Relaxed structures: amorphous SiO2/HfO2 with an oxide layer of 75% Sr and 25% Gd

Each slab has the added oxide between SiO2 below and HfO2 above. Learned potentials melted, quenched and relaxed it. DFT then relaxed only its middle, for up to 12 steps.

A slab (Gd2Hf24O105Si24Sr6), relaxed in r2SCAN:
161
Lattice="10.5 0 0 0 10.5 0 0 0 29" pbc="T T F"
O 6.974 1.133 5.09
O 1.548 0.157 5.314
O 4.211 0.313 5.271
O 9.504 0.503 5.28
O 8.792 3.213 5.28
Si 8.408 1.641 5.679
O 10.424 8.464 5.808
Si 5.689 0.572 5.941
O 9.564 5.928 5.928
Si 2.854 0.858 5.987
Si 0.152 10.073 5.974
O 3.076 2.492 6.061
Si 8.686 4.574 6.225
O 7.142 5.053 6.207
O 6.045 9.573 6.435
Si 9.586 7.378 6.705
O 4.683 4.481 6.824
O 8.088 7.968 6.804
O 5.433 1.809 6.977
Si 4.251 2.934 7.123
O 8.391 1.663 7.314
Si 5.97 5.375 7.271
O 5.741 6.997 7.35
Si 6.633 8.383 7.348
O 2.651 0.529 7.597
O 0.215 10.229 7.609
O 0.504 2.255 7.652
O 9.149 4.119 7.719
Si 9.465 2.589 8.116
Si 1.196 0.878 8.231
O 10.138 7.206 8.239
O 3.826 2.789 8.663
O 6.43 4.784 8.706
O 6.766 9.087 8.79
Si 4.953 4.104 9.383
O 3.953 5.339 9.463
O 9.148 2.422 9.696
Si 10.493 6.695 9.707
O 1.343 0.977 9.797
O 1.467 6.053 9.803
O 6.979 0.912 9.921
Si 6.424 9.903 10.112
O 3.385 7.754 10.24
O 9.442 5.59 10.255
Si 2.954 6.192 10.435
O 4.83 9.969 10.481
Si 8.21 1.622 10.701
O 5.363 3.504 10.823
O 10.376 7.956 10.767
Sr 3.006 1.599 11.209
Si 3.978 8.801 11.31
O 7.189 9.246 11.382
O 9.038 0.551 11.612
O 7.429 5.085 11.809
Si 9.088 5.122 11.771
O 7.506 2.512 11.873
O 3.103 5.668 11.935
O 2.75 9.707 11.946
Si 6.487 3.756 12.032
O 9.838 3.877 12.387
Si 10.174 7.84 12.359
O 4.828 8.146 12.468
Si 8.127 9.964 12.499
O 9.645 6.359 12.753
O 9.153 8.855 13.066
O 1.053 8.069 13.185
O 5.733 3.935 13.409
Gd 4.932 6.114 13.432
Si 1.982 9.43 13.385
O 7.482 0.24 13.708
O 1.04 0.25 13.67
Sr 9.348 2.041 13.817
Sr 1.313 5.094 13.912
O 3.321 1.565 13.984
O 1.02 2.762 14.523
O 2.994 9.155 14.544
Sr 5.239 10.191 14.536
Si 1.861 1.392 14.675
O 3.452 5.487 14.686
O 6.011 7.671 15.143
Sr 4.32 3.318 15.821
Sr 3.425 7.476 16.073
O 1.688 0.798 16.166
O 1.187 6.543 16.334
Gd 10.003 7.874 16.323
O 5.191 1.068 16.389
Si 6.55 6.815 16.411
O 5.477 5.576 16.485
O 8.178 6.521 16.495
O 9.904 9.551 17.76
O 6.259 7.403 17.941
O 3.278 4.596 18.039
O 3.38 9.83 18.025
O 3.29 1.926 18.139
O 10.295 4.53 18.108
Hf 1.715 0.652 18.186
O 10.298 1.641 18.225
O 7.005 1.935 18.225
O 6.859 9.91 18.153
Hf 5.126 0.614 18.265
O 10.216 7.042 18.31
O 6.846 4.791 18.439
Hf 1.512 5.787 18.431
O 3.268 7.055 18.359
Hf 8.529 0.534 18.587
Hf 8.65 5.626 18.608
Hf 4.964 5.722 18.588
O 1.435 9.605 19.6
Hf 10.363 3.096 19.672
Hf 3.27 3.187 19.698
Hf 6.813 3.2 19.746
Hf 6.701 8.519 19.685
Hf 10.253 8.492 19.71
Hf 3.271 8.556 19.685
O 1.547 4.327 19.881
O 5.021 9.586 19.902
O 8.661 4.234 20.032
O 4.982 4.288 19.98
O 8.554 9.592 20.018
O 1.595 1.789 20.088
O 5.078 1.81 20.068
O 8.395 7.033 20.057
O 1.465 7.069 20.122
O 8.589 1.768 20.198
O 5.104 7.05 20.167
O 3.285 2.946 21.794
O 6.796 2.944 21.797
O 10.293 2.946 21.797
O 3.288 8.194 21.789
O 6.797 8.194 21.791
O 10.291 8.195 21.79
O 3.287 0.417 21.989
O 6.793 0.416 21.986
O 10.289 0.418 21.992
O 3.291 5.666 21.99
O 6.789 5.665 21.986
O 10.288 5.665 21.99
Hf 1.538 1.533 22.281
Hf 5.04 1.531 22.273
Hf 8.541 1.535 22.279
Hf 1.538 6.78 22.271
Hf 5.041 6.781 22.274
Hf 8.54 6.782 22.272
Hf 3.288 4.194 23.381
Hf 6.789 4.197 23.38
Hf 10.289 4.195 23.383
Hf 3.288 9.442 23.376
Hf 6.792 9.446 23.376
Hf 10.289 9.442 23.377
O 5.036 2.9 23.745
O 1.542 8.146 23.746
O 5.041 8.149 23.745
O 8.543 8.149 23.747
O 1.538 0.088 23.807
O 5.04 0.09 23.799
O 8.539 0.092 23.806
O 1.541 2.899 23.757
O 8.544 2.9 23.756
O 1.538 5.342 23.804
O 5.041 5.342 23.807
O 8.536 5.343 23.804

A slab (Gd2Hf24O105Si24Sr6), relaxed in r2SCAN:
161
Lattice="10.5 0 0 0 10.5 0 0 0 29" pbc="T T F"
O 3.003 5.303 5.21
O 2.218 7.992 5.243
O 0.328 6.162 5.443
O 0.389 10.054 5.48
Si 1.937 6.441 5.748
O 3.007 0.001 5.773
O 3.948 2.685 5.764
O 8.006 0.011 5.901
O 5.602 4.932 5.99
O 9.13 8.247 5.969
Si 1.809 9.397 6.005
Si 4.059 4.326 6.056
O 8.254 5.712 6.208
Si 9.542 6.713 6.321
Si 9.46 9.825 6.264
Si 3.913 1.186 6.482
O 5.473 0.71 6.638
Si 6.841 5.403 6.987
Si 6.946 0.243 7.144
O 2.064 6.485 7.373
O 3.537 4.511 7.537
O 1.465 8.93 7.568
O 6.519 6.773 7.811
O 10.076 6.903 7.848
O 9.767 10.467 7.754
O 3.166 1.264 7.928
O 7.048 4.171 8.043
O 6.835 9.361 8.014
O 7.665 1.368 8.096
Si 1.074 7.456 8.209
Si 9.141 1.09 8.77
Si 6.793 7.977 8.87
O 10.055 2.446 9.006
Si 3.373 4.226 9.123
O 1.981 3.393 9.317
Si 3.072 0.777 9.516
O 4.85 3.651 9.453
Si 6.432 3.871 9.526
O 1.427 0.797 9.721
O 3.73 9.785 9.731
O 1.361 7.626 9.774
O 8.146 7.852 9.78
Si 0.908 2.335 9.858
O 5.598 8.095 9.934
O 3.102 5.42 10.204
O 8.751 0.542 10.279
O 7.107 2.638 10.3
O 6.141 0.184 10.54
O 6.738 5.17 10.468
Si 5.058 9.474 10.597
O 3.668 1.684 10.657
Si 7.351 1.181 10.96
Si 8.638 7.834 11.321
Si 1.328 8.123 11.319
O 0.287 2.504 11.351
O 10.161 8.299 11.496
Si 2.74 5.411 11.8
O 8.614 6.314 11.915
Si 7.16 5.563 11.958
O 2.195 6.954 12.133
O 1.797 9.442 12.075
O 1.373 4.633 12.247
O 4.961 9.124 12.21
O 7.645 8.72 12.304
Sr 10.185 0.213 12.464
O 7.633 1.332 12.517
O 3.934 4.738 12.629
O 6.096 6.693 12.574
Si 0.794 3.204 12.738
Sr 4.13 1.761 12.93
Si 6.174 8.307 13.012
O 7.223 4.48 13.11
O 1.765 2.119 13.393
O 10.052 3.481 13.732
Gd 7.995 2.649 14.335
Gd 5.276 5.147 14.303
Sr 2.451 8.523 14.343
Sr 9.828 5.83 14.52
O 10.2 8.265 14.505
O 5.733 2.861 14.562
O 5.926 8.393 14.573
O 9.295 0.805 14.813
O 3.301 6.238 15.084
O 4.053 0.849 15.261
Sr 1.165 2.085 15.725
O 3.105 3.607 15.792
Hf 9.882 9.671 15.767
O 1.261 10.105 15.829
O 8.297 4.525 15.966
Si 2.719 5.165 16.115
Hf 4.749 2.377 16.223
O 1.076 5.041 16.224
O 5.329 4.587 16.416
Sr 4.892 9.607 16.78
O 6.15 1.34 17.335
O 2.735 8.475 17.48
O 10.397 1.041 17.62
O 10.096 8.934 17.628
O 2.912 0.841 17.748
O 3.021 5.585 17.74
Hf 8.166 5.121 17.821
O 9.818 6.346 17.842
O 6.544 6.455 17.853
Hf 1.389 9.976 17.996
Hf 0.827 4.986 18.277
Hf 5.078 4.959 18.278
O 4.401 3.088 18.47
O 9.611 3.839 18.531
O 6.803 3.911 18.813
O 1.497 3.229 18.945
O 4.809 8.592 19.112
Hf 6.406 1.966 19.214
Hf 3.013 7.555 19.239
Hf 10.106 2.025 19.261
Hf 9.801 7.786 19.327
O 8.095 8.824 19.339
Hf 3.012 1.928 19.368
Hf 6.545 7.674 19.477
O 1.277 8.663 19.571
O 8.237 1.311 19.728
O 1.245 0.823 19.849
O 1.299 6.151 19.783
O 4.78 0.986 19.916
O 4.656 6.168 19.853
O 8.248 6.276 19.856
O 2.984 2.162 21.489
O 6.481 2.163 21.486
O 9.982 2.165 21.486
O 2.985 7.41 21.473
O 6.488 7.414 21.472
O 9.991 7.411 21.47
O 2.988 4.881 21.672
O 6.486 4.884 21.665
O 9.986 4.883 21.67
O 2.986 10.135 21.677
O 6.485 10.137 21.681
O 9.987 10.137 21.674
Hf 1.236 0.751 21.968
Hf 4.735 0.752 21.973
Hf 8.237 0.752 21.97
Hf 1.238 5.998 21.953
Hf 4.736 6 21.951
Hf 8.237 6.001 21.951
Hf 2.986 3.416 23.071
Hf 6.485 3.419 23.066
Hf 9.984 3.417 23.069
Hf 2.986 8.659 23.061
Hf 6.487 8.661 23.062
Hf 9.988 8.66 23.058
O 1.232 2.117 23.443
O 4.737 2.121 23.446
O 8.234 2.123 23.442
O 1.236 7.362 23.429
O 4.739 7.367 23.424
O 8.239 7.368 23.424
O 1.236 4.56 23.486
O 4.737 4.565 23.487
O 8.233 4.566 23.485
O 1.236 9.804 23.49
O 4.733 9.808 23.496
O 8.239 9.809 23.491

A slab (Gd2Hf24O105Si24Sr6), relaxed in r2SCAN:
161
Lattice="10.5 0 0 0 10.5 0 0 0 29" pbc="T T F"
O 5.545 3.432 5.323
O 0.218 3.483 5.318
O 7.656 1.917 5.391
O 2.867 2.865 5.356
O 0.972 0.906 5.454
O 0.403 8.743 5.511
O 8.999 10.304 5.511
O 10.279 6.094 5.629
O 8.203 4.44 5.727
Si 1.363 2.436 5.845
Si 7.058 3.302 5.939
O 2.228 7.192 6.041
Si 0.024 10.211 6.033
Si 9.795 4.607 6.078
Si 4.264 2.882 6.202
Si 7.805 0.562 6.256
Si 0.621 7.326 6.252
O 6.435 10.212 6.252
O 4.045 9.175 6.501
O 4.459 1.349 6.731
Si 3.308 7.849 7.05
Si 5.028 10.358 7.034
O 4.31 6.599 7.34
O 1.403 2.57 7.466
O 6.815 3.069 7.51
O 4.238 3.925 7.46
O 10.083 4.404 7.69
O 0.079 10.281 7.67
O 8.265 0.832 7.801
O 0.199 7.421 7.836
O 2.075 5.135 7.871
Si 3.682 5.298 8.093
Si 1.043 3.939 8.266
O 2.537 8.238 8.439
O 5.268 10.115 8.614
Si 9.358 0.05 8.722
Si 1.139 7.82 9.126
O 2.655 0.836 9.317
O 10.267 1.085 9.637
O 4.301 5.348 9.576
Sr 6.211 3.112 9.711
O 1.246 3.262 9.745
O 8.533 9.54 9.697
Si 4.036 0.091 9.83
Si 1.292 1.592 9.975
O 0.367 8.886 10.07
O 1.845 6.971 10.351
O 3.641 9.188 10.609
O 4.971 1.026 10.743
Sr 6.437 8.318 10.721
Si 9.486 8.909 10.968
Si 4.718 5.569 11.156
O 6.299 5.806 11.268
Si 2.763 7.955 11.338
O 8.739 7.596 11.438
O 1.553 1.272 11.544
O 4.063 6.975 11.709
O 4.129 4.204 11.786
O 7.172 2.827 11.99
O 9.629 10.036 12.126
O 9.901 2.592 12.185
O 7.052 9.769 12.615
O 2.064 8.287 12.714
Si 0.838 2.073 12.769
Gd 5.73 1.111 12.864
Si 8.47 2.763 12.968
O 1.818 3.361 13.013
Si 3.33 3.918 13.218
Sr 7.729 6.068 13.308
Si 8.475 10.207 13.313
O 8.137 1.298 13.715
O 4.224 9.946 13.691
O 4.332 2.763 13.866
O 3.148 5.306 13.936
O 8.689 3.946 14.04
O 0.662 1.378 14.195
Gd 3.561 7.339 14.187
O 5.668 6.54 14.539
O 9.019 9.573 14.653
Sr 0.926 9.556 14.908
Si 4.542 10.163 15.245
O 5.734 0.813 15.321
Sr 0.353 3.361 15.646
O 5.033 8.678 15.759
Hf 4.639 2.557 15.894
Si 6.047 7.336 15.882
O 2.205 7.589 15.854
O 3.352 0.461 16.048
O 7.615 7.634 15.974
O 2.938 3.625 16.078
O 6.283 3.517 16.407
Sr 7.933 0.294 16.655
O 9.268 2.459 17.446
O 5.788 6.682 17.364
O 1.308 9.516 17.584
O 9.217 9.011 17.723
Hf 2.481 7.659 17.777
O 4.062 2.22 17.857
Hf 7.668 3.673 17.865
O 8.54 5.636 17.94
O 3.431 5.809 17.9
O 1.435 2.22 17.994
Hf 2.629 3.959 17.989
O 0.829 4.779 18.044
O 3.75 9.203 17.998
Hf 7.746 7.676 18.094
O 6.612 9.401 18.129
Hf 2.64 0.473 18.179
O 6.903 1.877 18.543
O 0.947 7.344 19.035
O 6.265 4.248 19.231
Hf 5.043 5.893 19.228
Hf 10.459 9.229 19.218
Hf 10.279 2.009 19.255
Hf 10.084 5.732 19.258
Hf 5.283 2.397 19.423
Hf 5.17 9.063 19.38
O 1.209 0.406 19.643
O 9.172 0.443 19.73
O 6.368 7.365 19.67
O 4.155 0.506 19.752
O 9.26 3.837 19.768
O 3.77 3.972 19.77
O 3.797 7.479 19.807
O 9.064 7.505 19.79
O 5.048 2.212 21.426
O 10.299 2.213 21.428
O 5.051 5.714 21.428
O 10.301 5.714 21.429
O 5.051 9.212 21.428
O 10.3 9.212 21.427
O 2.522 2.211 21.622
O 7.772 2.21 21.621
O 2.521 5.709 21.623
O 7.773 5.71 21.623
O 2.522 9.208 21.623
O 7.772 9.21 21.623
Hf 3.635 0.46 21.91
Hf 8.886 0.46 21.91
Hf 3.636 3.959 21.911
Hf 8.887 3.959 21.911
Hf 3.637 7.459 21.912
Hf 8.886 7.461 21.911
Hf 1.05 2.208 23.011
Hf 6.299 2.208 23.011
Hf 1.05 5.708 23.014
Hf 6.301 5.708 23.013
Hf 1.05 9.207 23.013
Hf 6.3 9.208 23.011
O 2.196 0.458 23.433
O 5.003 0.463 23.384
O 7.446 0.458 23.434
O 10.254 0.462 23.384
O 2.196 3.958 23.437
O 5.005 3.962 23.383
O 7.446 3.958 23.436
O 10.254 3.962 23.385
O 2.195 7.456 23.436
O 5.003 7.462 23.387
O 7.445 7.458 23.435
O 10.254 7.464 23.387

A slab (Gd2Hf24O105Si24Sr6), relaxed in r2SCAN:
161
Lattice="10.5 0 0 0 10.5 0 0 0 29" pbc="T T F"
O 1.528 5.65 5.204
O 10.086 7.745 5.303
O 4.692 8.739 5.345
O 2.357 2.89 5.405
O 7.409 8.107 5.392
O 2.846 0.21 5.453
O 0.362 1.265 5.479
O 3.949 4.829 5.829
O 2.122 8.178 5.824
Si 0.961 7.053 5.886
O 8.904 10.155 5.873
Si 1.901 1.433 5.967
Si 2.369 4.428 5.959
Si 8.849 8.543 6.025
O 8.444 2.309 6.105
O 6.804 4.389 6.118
Si 3.306 9.261 6.051
Si 5.981 8.136 6.155
Si 9.491 1.085 6.325
Si 5.364 5.053 6.599
O 5.612 6.641 6.638
Si 8.04 3.655 6.928
O 9.398 4.539 7.18
O 1.598 4.3 7.415
O 0.579 6.617 7.403
O 6.166 9.104 7.463
O 1.927 1.31 7.6
O 8.875 8.168 7.599
O 3.611 9.394 7.651
O 9.86 1.13 7.912
Si 0.256 5.11 7.918
O 5.057 4.369 8.03
O 7.438 3.297 8.405
Si 4.966 9.235 8.542
Si 0.757 1.27 8.716
Si 6.08 3.824 9.134
Si 8.682 8.16 9.199
O 0.103 5.152 9.522
O 7.58 7.038 9.521
O 5.098 7.825 9.463
O 1.095 10.442 9.632
O 4.914 10.45 9.628
O 0.5 2.477 9.756
O 5.498 2.506 9.752
O 10.106 7.685 9.786
O 8.244 9.495 10.036
O 6.134 5.104 10.111
Si 6.145 6.741 10.208
Si 5.001 1.272 10.629
Si 0.161 6.393 10.554
O 1.703 6.691 11.012
O 9.024 1.219 11.161
O 3.556 1.833 11.236
Si 10.384 2.092 11.211
Si 1.116 10.161 11.23
Si 8.738 10.121 11.482
O 5.978 0.966 11.848
O 6.018 6.941 11.799
O 2.3 9.199 11.775
O 10.248 9.461 11.765
O 1.009 1.126 11.948
O 9.81 6.146 11.918
O 10.178 3.425 12.078
Si 2.189 7.615 12.254
Si 3.582 2.73 12.636
O 4.691 3.953 12.595
Sr 5.621 9.204 12.711
O 7.975 9.81 12.833
O 3.575 7.267 12.926
O 2.13 3.394 12.992
Si 0.593 3.555 13.421
Hf 5.149 5.874 13.445
O 1.006 7.487 13.412
Si 10.223 6.41 13.475
Sr 6.484 2.58 13.717
O 4.067 1.696 13.794
O 0.326 5.017 14.088
O 10.456 2.458 14.439
O 9.085 7.034 14.388
O 5.713 7.538 14.51
Sr 10.092 9.403 14.54
O 6.407 4.951 14.764
O 3.819 5.401 14.9
Sr 3.22 7.699 15.583
O 1.602 0.218 15.79
Gd 7.378 7.374 15.843
Gd 3.882 1.267 15.912
O 5.51 2.824 16.103
Hf 0.696 1.924 16.194
O 8.315 9.372 16.165
O 2.356 2.909 16.329
O 4.697 9.592 16.311
Hf 4.921 4.696 16.366
O 1.023 8.268 16.366
Sr 8.187 4.168 17.16
Sr 1.281 4.904 17.348
O 6.344 5.818 17.383
O 10.191 3.065 17.458
O 3.519 5.856 17.534
O 9.648 6.011 17.5
O 10.148 0.603 17.613
Hf 1.268 9.626 17.689
O 3.051 0.568 17.935
O 6.517 0.208 18.058
Hf 8.443 9.778 18.104
Hf 4.637 9.697 18.274
O 2.814 8.56 18.438
O 7.765 7.949 18.53
O 10.204 8.789 18.739
O 4.78 2.759 18.895
O 8.11 2.768 19.058
Hf 9.827 6.883 19.186
O 5.075 7.983 19.164
Hf 10.123 1.934 19.297
O 1.394 3.06 19.331
Hf 6.493 6.563 19.329
Hf 3.257 6.793 19.286
Hf 6.455 1.739 19.384
Hf 2.986 1.909 19.441
O 1.277 6.147 19.557
O 8.417 0.41 19.845
O 1.229 0.541 19.808
O 4.721 0.43 19.922
O 4.797 5.579 19.897
O 8.257 5.692 19.856
O 3.03 1.669 21.464
O 6.532 1.671 21.463
O 10.029 1.67 21.462
O 3.031 6.919 21.459
O 6.531 6.921 21.461
O 10.032 6.918 21.462
O 3.033 4.392 21.659
O 6.533 4.394 21.657
O 10.035 4.393 21.658
O 3.033 9.642 21.66
O 6.533 9.644 21.658
O 10.037 9.643 21.66
Hf 1.286 0.257 21.949
Hf 4.783 0.258 21.948
Hf 8.285 0.257 21.947
Hf 1.284 5.507 21.946
Hf 4.783 5.507 21.945
Hf 8.284 5.507 21.944
Hf 3.033 2.922 23.048
Hf 6.534 2.922 23.047
Hf 10.034 2.921 23.047
Hf 3.033 8.169 23.046
Hf 6.532 8.171 23.046
Hf 10.034 8.171 23.046
O 1.281 1.629 23.419
O 4.783 1.629 23.419
O 8.284 1.625 23.419
O 1.285 6.878 23.416
O 4.782 6.878 23.416
O 8.282 6.875 23.416
O 1.284 4.07 23.476
O 4.784 4.069 23.473
O 8.284 4.067 23.469
O 1.284 9.319 23.478
O 4.783 9.319 23.474
O 8.284 9.315 23.47

A slab (Gd2Hf24O105Si24Sr6), relaxed in r2SCAN:
161
Lattice="10.5 0 0 0 10.5 0 0 0 29" pbc="T T F"
O 2.196 9.582 5.191
O 3.457 1.497 5.33
O 4.907 9.695 5.349
O 2.229 6.995 5.476
O 3.56 4.339 5.573
O 10.252 8.343 5.706
Si 3.481 10.419 5.761
Si 1.383 8.343 5.909
O 7.583 8.795 5.961
Si 2.72 5.62 6.239
Si 3.714 2.834 6.26
Si 6.082 9.27 6.426
O 9.355 0.16 6.546
O 10.402 2.577 6.47
O 1.267 4.969 6.56
Si 9.071 9.065 6.617
O 5.261 2.635 6.78
O 6.335 0.138 7.241
Si 0.986 3.529 7.234
Si 9.438 1.567 7.326
O 5.471 8.047 7.289
O 2.467 2.821 7.357
O 3.37 10.364 7.401
O 7.912 2.169 7.479
O 3.667 6.087 7.486
O 1.453 8.596 7.515
Si 6.341 1.71 7.596
O 9.073 8.654 8.205
Si 4.519 7.212 8.298
Si 2.511 9.425 8.419
O 0.241 3.894 8.607
O 10.253 1.353 8.72
O 9.43 6.233 8.946
O 3.45 8.221 9.009
O 5.954 1.77 9.209
Si 9.242 7.692 9.492
O 1.753 10.313 9.541
Si 9.73 4.75 9.554
O 5.401 6.787 9.582
O 8.496 3.793 9.877
Si 0.562 0.855 10.015
O 7.823 7.738 10.271
O 4.645 3.631 10.629
O 10.427 7.869 10.587
Si 5.522 2.206 10.691
O 0.937 2.159 10.827
Si 6.479 7.044 10.764
O 9.93 0.082 10.968
O 10.477 4.923 10.978
Sr 2.21 4.198 11.352
O 6.555 5.576 11.4
O 4.854 1.041 11.566
O 6.59 2.942 11.768
Gd 9.316 3.077 11.765
Si 5.626 4.33 11.842
O 2.078 6.774 11.99
Si 0.638 7.47 12.006
O 6.14 8.056 12.055
Si 10.014 10.075 12.52
O 3.711 9.456 12.598
O 0.657 8.957 12.734
O 2.601 1.412 12.763
O 8.518 9.42 12.819
Si 3.979 0.493 12.87
O 4.594 4.769 12.985
O 8.403 4.526 13.089
O 10.186 6.678 13.117
O 0.702 3.422 13.192
Gd 3.835 7.447 13.206
Si 7.226 8.529 13.25
O 10.454 0.924 13.362
Si 1.287 1.967 13.566
Si 8.92 5.87 13.683
O 7.666 7.013 13.823
O 4.571 0.728 14.391
O 6.427 9.165 14.459
O 2.646 8.046 14.869
O 1.81 2.136 15.08
O 9.043 5.668 15.306
O 5.031 6.564 15.338
O 7.568 1.43 15.542
Sr 3.855 3.641 15.47
O 10.134 9.605 15.617
O 6.392 4.01 15.679
Hf 6.875 5.961 15.682
Sr 0.339 7.373 15.777
Sr 2.18 10.333 15.833
Sr 0.307 3.911 15.941
Hf 5.799 10.342 15.97
O 2.304 5.556 16.057
Si 6.778 2.578 16.4
Hf 3.387 7.134 16.489
Hf 9.108 0.286 16.65
O 5.379 1.783 16.817
O 4.52 9.148 16.925
O 10.217 1.863 16.963
O 7.346 6.741 17.347
O 7.338 9.988 17.261
O 1.948 8.498 17.474
O 7.663 2.998 17.664
O 2.377 1.201 17.842
O 4.043 3.817 18.181
O 0.693 3.795 18.337
O 0.283 6.737 18.343
O 4.153 6.805 18.371
O 10.191 10.347 18.526
Hf 0.623 1.835 18.769
Hf 3.924 1.909 18.889
Hf 0.616 8.565 19.067
Hf 4.164 8.781 19.104
O 4.796 0.141 19.161
Hf 7.574 6.87 19.313
Hf 7.589 3.685 19.512
Sr 7.247 0.139 19.616
Hf 0.477 5.21 19.607
Hf 4.16 5.167 19.567
O 6.249 5.326 19.606
O 8.851 5.295 19.566
O 9.25 2.473 19.926
O 5.906 2.557 19.941
O 9.169 8.027 19.911
O 5.956 8.106 19.868
O 2.314 2.364 20.011
O 2.378 8.381 19.988
O 2.328 5.571 20.077
O 0.573 4.033 21.576
O 4.072 4.032 21.578
O 7.574 4.034 21.577
O 0.573 9.281 21.559
O 4.069 9.28 21.558
O 7.572 9.281 21.56
O 0.574 1.51 21.767
O 4.077 1.508 21.767
O 7.576 1.51 21.769
O 0.573 6.755 21.759
O 4.074 6.756 21.761
O 7.574 6.755 21.76
Hf 2.324 7.873 22.043
Hf 5.824 7.872 22.043
Hf 9.324 7.871 22.043
Hf 2.326 2.624 22.063
Hf 5.825 2.624 22.064
Hf 9.325 2.626 22.063
Hf 0.575 0.035 23.146
Hf 4.075 0.034 23.146
Hf 7.576 0.035 23.148
Hf 0.574 5.291 23.156
Hf 4.073 5.292 23.157
Hf 7.573 5.292 23.157
O 2.322 4 23.532
O 5.824 4 23.532
O 9.322 4 23.532
O 2.325 9.247 23.511
O 5.822 9.246 23.51
O 9.327 9.245 23.511
O 2.325 1.185 23.583
O 5.827 1.185 23.585
O 9.325 1.184 23.585
O 2.323 6.441 23.576
O 5.823 6.442 23.578
O 9.323 6.441 23.578

A slab (Gd2Hf24O105Si24Sr6), relaxed in r2SCAN:
161
Lattice="10.5 0 0 0 10.5 0 0 0 29" pbc="T T F"
O 2.8 1.732 5.073
O 3.78 4.45 5.167
O 2.109 9.531 5.306
O 5.702 6.305 5.422
O 2.849 6.98 5.499
Si 4.111 5.93 5.817
Si 3.501 2.99 5.856
O 8.087 7.658 5.892
Si 2.239 0.499 6.004
Si 1.842 8.138 6.148
O 0.204 7.961 6.204
O 4.866 2.257 6.346
O 8.111 5.045 6.294
Si 7.133 6.383 6.294
O 0.777 1.049 6.431
O 9.102 10.183 6.409
O 8.94 2.442 6.719
Si 9.228 8.556 6.662
Si 9.775 1.052 7.018
O 2.535 3.349 7.12
O 3.264 0.193 7.285
Si 8.142 3.76 7.32
O 4.159 5.885 7.441
O 6.579 3.515 7.598
O 2.259 8.384 7.716
Si 5.511 2.351 7.82
O 6.653 6.576 7.836
O 4.837 8.443 7.85
Si 3.508 9.333 8.179
Si 5.133 6.892 8.285
O 8.918 8.432 8.252
O 6.283 1.079 8.466
O 9.939 0.973 8.638
Si 2.794 3.078 8.69
O 8.663 4.085 8.83
O 4.367 2.756 8.889
O 2.02 1.867 9.394
O 2.403 4.402 9.557
Si 8.266 8.349 9.693
O 6.886 9.217 9.685
O 3.698 9.67 9.725
O 4.937 6.612 9.844
Si 6.756 0.354 9.868
O 0.988 10.003 9.948
Si 9.861 0.181 10.1
Si 8.256 5.11 10.108
O 8.25 6.782 10.088
O 8.192 0.886 10.431
Si 1.633 0.847 10.581
O 6.706 4.787 10.617
O 9.312 9.149 10.651
O 5.549 0.621 10.94
Si 2.534 4.712 11.143
Si 5.404 5.664 11.069
O 0.123 1.247 11.206
O 9.319 4.809 11.244
Si 4.197 10.233 11.155
O 4.183 4.665 11.519
O 2.892 0.622 11.617
O 2.046 6.118 11.696
O 1.763 3.522 11.993
Sr 10.367 6.901 12.12
Sr 8.936 2.686 12.212
O 4.532 9.065 12.207
O 5.619 6.652 12.348
Si 5.676 8.193 13.051
O 7.13 8.79 13.161
Si 1.242 3.481 13.564
O 0.015 4.583 13.764
Sr 3.507 6.018 13.827
O 0.498 2.082 13.878
O 8.007 3.985 14.141
O 2.449 3.966 14.479
O 1.539 7.38 14.485
O 5.002 7.963 14.521
Si 9.21 4.908 14.722
O 9.393 6.582 14.692
O 10.072 8.961 15.285
Si 0.198 7.462 15.391
Gd 0.165 0.615 15.49
Sr 7.535 8.951 15.547
Sr 3.236 8.843 15.864
Sr 3.682 2.678 15.969
O 8.679 0.957 16.247
Gd 7.164 2.992 16.152
O 5.463 4.545 16.237
O 2.159 0.531 16.286
O 5.597 1.238 16.292
O 9.088 4.603 16.302
O 0.55 6.92 16.91
O 7.161 6.889 17.695
O 3.714 6.966 17.695
O 0.233 1.83 17.911
O 3.431 4.431 17.939
Hf 5.414 5.632 17.928
O 7.243 4.363 18.048
O 3.779 9.73 18.035
O 7.189 9.723 17.958
O 0.173 9.834 17.987
Hf 8.861 5.62 18.125
Hf 5.455 0.661 18.246
O 3.669 1.754 18.155
O 7.223 1.787 18.169
O 0.253 4.716 18.216
Hf 1.963 5.821 18.239
Hf 1.949 0.641 18.339
Hf 8.947 0.673 18.289
O 9.13 7.344 19.25
Hf 7.184 8.363 19.404
Hf 0.217 3.212 19.547
O 5.471 7.277 19.544
O 1.854 7.385 19.477
Hf 3.796 8.383 19.488
Hf 3.672 3.219 19.577
Hf 7.173 3.154 19.644
Hf 0.184 8.607 19.552
O 1.899 2.12 19.814
O 5.426 2.065 19.809
O 9.012 2.101 19.785
O 5.384 4.604 19.826
O 2.008 4.682 20.021
O 8.875 4.65 19.964
O 5.483 9.781 19.962
O 8.932 9.828 19.97
O 1.939 9.865 19.978
O 0.191 3.465 21.633
O 3.692 3.464 21.63
O 7.192 3.463 21.632
O 0.191 8.715 21.63
O 3.692 8.713 21.63
O 7.191 8.713 21.631
O 0.192 0.741 21.827
O 3.692 0.74 21.826
O 7.192 0.741 21.828
O 0.193 5.992 21.824
O 3.692 5.991 21.828
O 7.193 5.99 21.827
Hf 1.941 4.878 22.115
Hf 5.442 4.878 22.115
Hf 8.943 4.878 22.115
Hf 1.941 10.128 22.112
Hf 5.442 10.128 22.115
Hf 8.941 10.129 22.114
Hf 0.192 2.214 23.215
Hf 3.692 2.214 23.213
Hf 7.192 2.215 23.215
Hf 0.192 7.463 23.213
Hf 3.692 7.464 23.215
Hf 7.194 7.463 23.214
O 1.941 1.067 23.638
O 5.442 1.068 23.639
O 8.943 1.069 23.64
O 1.945 3.508 23.587
O 5.438 3.509 23.588
O 8.939 3.51 23.59
O 1.941 6.318 23.64
O 5.443 6.318 23.64
O 8.945 6.317 23.64
O 1.94 8.759 23.586
O 5.441 8.758 23.588
O 8.941 8.758 23.587
